Relaxed crystal structures

LiAu3Pb3Bi (P63mc), relaxed in r2SCAN:
{"group": "P6_3mc", "cell": {"a": 4.705, "c": 21.421}, "sites": [["Li", "2b", "1/3", "2/3", 0], ["Au", "2a", 0, 0, 0.0478], ["Au", "2b", "1/3", "2/3", 0.7304], ["Au", "2b", "1/3", "2/3", 0.8674], ["Pb", "2a", 0, 0, 0.186], ["Pb", "2a", 0, 0, 0.4161], ["Pb", "2b", "1/3", "2/3", 0.5842], ["Bi", "2b", "1/3", "2/3", 0.3025]]}

Li2AuBi (F-43m), relaxed in r2SCAN:
{"group": "F-43m", "cell": {"a": 6.742}, "sites": [["Bi", "4a", 0, 0, 0], ["Au", "4c", 0.25, 0.25, 0.25], ["Li", "4b", 0.5, 0.5, 0.5], ["Li", "4d", 0.75, 0.75, 0.75]]}

LiAu3Bi3 (P63/m), relaxed in r2SCAN:
{"group": "P6_3/m", "cell": {"a": 9.25, "c": 4.621}, "sites": [["Li", "2c", "1/3", "2/3", 0.25], ["Au", "6h", 0.5047, 0.1236, 0.25], ["Bi", "6h", 0.2805, 0.2579, 0.25]]}

Li8Pb3 (R-3m), relaxed in r2SCAN:
{"group": "R-3m", "cell": {"a": 4.737, "c": 32.08}, "sites": [["Pb", "3a", 0, 0, 0], ["Pb", "6c", 0, 0, 0.4529], ["Li", "6c", 0, 0, 0.0882], ["Li", "6c", 0, 0, 0.1785], ["Li", "6c", 0, 0, 0.2731], ["Li", "6c", 0, 0, 0.362]]}
